Relaxed structures: F-43m CuCl(110) on Pnma NdGaO3(100)

2 cells of CuCl(110) on 1 of NdGaO3(100), with [001] along [001]; the film is strained by +2.3% and +1.8% in the plane and −2.5% along its normal. The learned potential PET-MAD placed the film on the substrate, for up to three pairs of terminations. DFT then relaxed up to 6 Å on each side of the interface, with the rest of the substrate held and the rest of the film rigid, and the same atoms of each slab alone.

The interface (24 Cl, 24 Cu, 14 Ga, 14 Nd and 42 O atoms), relaxed in r2SCAN+rVV10:
118
Lattice="5.4229 0 0 0 7.7085 0 0 0 53.76" pbc="T T F"
O 3.695 0.085 6.575
O 3.692 3.769 6.576
O 0.37 1.927 7.406
Nd 2.808 5.783 7.363
O 5.293 5.778 7.531
Ga 5.269 0.076 7.622
Ga 5.268 3.779 7.622
Nd 2.745 1.929 7.672
O 1.51 4.078 8.689
O 1.508 7.485 8.686
O 4.273 0.235 9.248
O 4.271 3.616 9.247
Nd 0.085 5.78 10.087
Ga 2.688 0.025 10.337
O 2.347 1.927 10.266
Ga 2.687 3.83 10.337
O 3.027 5.781 10.332
Nd 5.381 1.927 10.575
O 1.156 4.146 11.538
O 1.156 7.415 11.537
O 3.857 0.33 11.97
O 3.857 3.524 11.97
Nd 2.655 5.781 12.886
O 0.434 1.927 13.036
Ga 0 0 13.13
Ga 0 3.854 13.13
O 4.989 5.781 13.225
Nd 2.768 1.927 13.374
O 1.566 4.184 14.29
O 1.566 7.379 14.29
O 4.277 0.33 14.721
O 4.277 3.524 14.721
Nd 0.056 5.781 15.637
O 2.278 1.927 15.787
Ga 2.712 0 15.881
Ga 2.712 3.854 15.881
O 3.145 5.781 15.976
Nd 5.367 1.927 16.125
O 1.146 4.184 17.041
O 1.146 7.379 17.041
O 3.857 0.33 17.473
O 3.857 3.524 17.473
Nd 2.655 5.781 18.389
O 0.434 1.927 18.538
Ga 0 0 18.633
Ga 0 3.854 18.633
O 4.989 5.781 18.727
Nd 2.768 1.927 18.876
O 1.566 4.184 19.792
O 1.566 7.379 19.792
O 4.271 0.316 20.255
O 4.274 3.532 20.257
Nd 0.043 5.785 21.115
O 2.286 1.929 21.278
Ga 2.707 0.011 21.41
Ga 2.705 3.84 21.396
O 3.129 5.775 21.515
Nd 5.354 1.919 21.665
O 1.112 4.153 22.459
O 1.111 7.408 22.463
O 3.787 0.355 23.118
O 3.795 3.49 23.136
Nd 2.65 5.76 23.915
O 0.362 1.909 24.049
Ga 0.043 3.928 24.027
Ga 0.045 7.644 24.046
O 4.959 5.791 24.052
Nd 2.665 1.92 24.634
O 1.546 4.02 25.154
O 1.586 7.477 25.154
Cl 4.273 0.438 26.581
Cl 4.152 3.969 26.632
Cu 1.098 3.517 26.913
Cu 1.305 6.878 26.874
Cu 2.789 5.032 27.98
Cu 2.825 0.63 28.251
Cl 1.29 2.261 28.662
Cl 1.153 6.2 28.886
Cu 5.144 2.375 30.331
Cl 3.772 4.192 30.302
Cl 3.854 0.439 30.382
Cu 4.735 6.123 30.825
Cu 2.418 0.409 32.214
Cl 1.137 2.336 32.217
Cu 2.418 4.264 32.214
Cl 1.137 6.191 32.217
Cl 3.848 0.409 34.054
Cu 5.13 2.337 34.051
Cl 3.848 4.263 34.054
Cu 5.13 6.191 34.051
Cu 2.418 0.409 35.887
Cl 1.137 2.336 35.89
Cu 2.418 4.264 35.887
Cl 1.137 6.191 35.89
Cl 3.848 0.409 37.727
Cu 5.13 2.337 37.724
Cl 3.848 4.263 37.727
Cu 5.13 6.191 37.724
Cu 2.418 0.409 39.56
Cl 1.137 2.336 39.563
Cu 2.418 4.264 39.56
Cl 1.137 6.191 39.563
Cl 3.848 0.409 41.4
Cu 5.13 2.337 41.397
Cl 3.848 4.263 41.4
Cu 5.13 6.191 41.397
Cl 1.329 2.341 43.058
Cl 1.329 6.195 43.058
Cu 2.556 0.403 43.57
Cu 2.556 4.257 43.57
Cl 4.266 0.455 45.06
Cu 0.525 2.405 45.15
Cl 4.266 4.309 45.06
Cu 0.525 6.26 45.15
Cu 2.192 0.446 46.093
Cu 2.192 4.301 46.093
Cl 1.488 2.373 47.132
Cl 1.488 6.227 47.132

The strained slab of F-43m CuCl(110) alone (24 Cl and 24 Cu atoms), relaxed in r2SCAN+rVV10:
48
Lattice="5.4229 0 0 0 7.7085 0 0 0 34.56" pbc="T T F"
Cl 4.121 4.514 6.942
Cl 4.209 0.564 7.211
Cu 4.774 2.625 8.003
Cu 5.055 6.285 7.986
Cu 2.975 1.128 9.011
Cu 3.258 4.731 8.986
Cl 1.407 2.749 9.094
Cl 1.582 6.485 9.091
Cu 5.135 2.325 10.554
Cu 5.292 6.185 10.55
Cl 3.988 0.423 10.995
Cl 4.008 4.338 11.058
Cu 2.39 0.456 12.7
Cl 1.109 2.383 12.703
Cu 2.39 4.311 12.7
Cl 1.109 6.237 12.703
Cl 3.82 0.456 14.539
Cu 5.102 2.384 14.536
Cl 3.82 4.31 14.539
Cu 5.102 6.238 14.536
Cu 2.39 0.456 16.372
Cl 1.109 2.383 16.376
Cu 2.39 4.311 16.372
Cl 1.109 6.237 16.376
Cl 3.82 0.456 18.212
Cu 5.102 2.384 18.209
Cl 3.82 4.31 18.212
Cu 5.102 6.238 18.209
Cu 2.39 0.456 20.046
Cl 1.109 2.383 20.048
Cu 2.39 4.311 20.046
Cl 1.109 6.237 20.048
Cl 3.82 0.456 21.885
Cu 5.102 2.384 21.882
Cl 3.82 4.31 21.885
Cu 5.102 6.238 21.882
Cl 1.301 2.388 23.543
Cl 1.301 6.242 23.543
Cu 2.528 0.45 24.055
Cu 2.528 4.304 24.055
Cl 4.237 0.502 25.545
Cl 4.237 4.356 25.545
Cu 0.497 2.452 25.635
Cu 0.497 6.306 25.635
Cu 2.164 0.493 26.578
Cu 2.164 4.348 26.578
Cl 1.46 2.42 27.617
Cl 1.46 6.274 27.617

The interface (24 Cl, 24 Cu, 14 Ga, 14 Nd and 42 O atoms), relaxed in r2SCAN+rVV10:
118
Lattice="5.4229 0 0 0 7.7085 0 0 0 56" pbc="T T F"
O 1.984 3.812 7.474
O 3.697 0.007 7.555
O 5.233 5.607 8.427
O 0.142 1.932 8.455
Ga 0.359 3.797 8.471
Nd 2.819 5.686 8.516
Ga 5.248 0.01 8.574
Nd 2.759 1.866 8.619
O 1.468 7.464 9.534
O 4.043 3.631 9.97
O 1.304 4.028 10.068
O 4.267 0.162 10.231
Nd 0.033 5.751 11.129
O 2.339 1.871 11.226
O 2.999 5.784 11.328
Ga 2.711 0.015 11.37
Nd 5.378 1.989 11.435
Ga 2.691 3.796 11.352
O 1.136 7.416 12.488
O 1.176 4.145 12.609
O 3.857 0.33 12.946
O 3.857 3.524 12.946
Nd 2.655 5.781 13.862
O 0.434 1.927 14.011
Ga 0 0 14.106
Ga 0 3.854 14.106
O 4.989 5.781 14.2
Nd 2.768 1.927 14.35
O 1.566 4.184 15.266
O 1.566 7.379 15.266
O 4.277 0.33 15.697
O 4.277 3.524 15.697
Nd 0.056 5.781 16.613
O 2.278 1.927 16.763
Ga 2.712 0 16.857
Ga 2.712 3.854 16.857
O 3.145 5.781 16.952
Nd 5.367 1.927 17.101
O 1.146 4.184 18.017
O 1.146 7.379 18.017
O 3.857 0.33 18.449
O 3.857 3.524 18.449
Nd 2.655 5.781 19.365
O 0.434 1.927 19.514
Ga 0 0 19.608
Ga 0 3.854 19.608
O 4.989 5.781 19.703
Nd 2.768 1.927 19.852
O 1.566 4.184 20.768
O 1.566 7.379 20.768
O 4.254 3.523 21.097
O 4.272 0.313 21.214
Nd 0.058 5.76 22.186
O 2.32 1.964 22.303
Ga 2.752 3.904 22.329
Ga 2.722 0.006 22.352
Nd 5.38 1.924 22.53
O 3.132 5.819 22.483
O 1.111 7.507 23.359
O 4.074 3.561 23.634
O 1.395 4.157 23.835
O 3.877 0.353 24.057
Ga 0.17 0.023 24.995
O 0.287 2.034 25.045
Nd 2.745 5.859 25.023
O 5.116 5.875 24.995
Ga 5.242 3.944 25.051
Nd 2.644 2.06 25.185
O 1.753 7.687 25.983
O 3.716 3.899 26.172
Cl 1.54 5.339 27.843
Cu 3.989 3.835 27.997
Cl 1.815 2.133 28.093
Cu 1.664 7.588 28.09
Cl 4.12 7.545 29.436
Cu 0.343 1.347 29.752
Cu 0.38 6.059 29.756
Cl 4.604 3.703 30.012
Cu 2.224 7.571 30.718
Cu 2.918 3.706 31.571
Cl 1.595 1.827 31.678
Cl 1.598 5.595 31.662
Cu 0.106 1.792 33.469
Cl 4.248 3.719 33.472
Cu 0.106 5.646 33.469
Cl 4.248 7.573 33.472
Cl 1.536 1.792 35.309
Cu 2.818 3.719 35.306
Cl 1.536 5.646 35.309
Cu 2.818 7.573 35.306
Cu 0.106 1.792 37.142
Cl 4.248 3.719 37.145
Cu 0.106 5.646 37.142
Cl 4.248 7.573 37.145
Cl 1.536 1.792 38.981
Cu 2.818 3.719 38.978
Cl 1.536 5.646 38.981
Cu 2.818 7.573 38.978
Cu 0.106 1.792 40.815
Cl 4.248 3.719 40.818
Cu 0.106 5.646 40.815
Cl 4.248 7.573 40.818
Cl 1.536 1.792 42.654
Cu 2.818 3.719 42.651
Cl 1.536 5.646 42.654
Cu 2.818 7.573 42.651
Cl 4.439 3.723 44.312
Cl 4.439 7.578 44.312
Cu 0.244 1.785 44.825
Cu 0.244 5.639 44.825
Cl 1.953 1.837 46.314
Cl 1.953 5.692 46.314
Cu 3.636 3.788 46.405
Cu 3.636 7.642 46.405
Cu 5.303 1.829 47.347
Cu 5.303 5.683 47.347
Cl 4.599 3.756 48.387
Cl 4.599 7.61 48.387
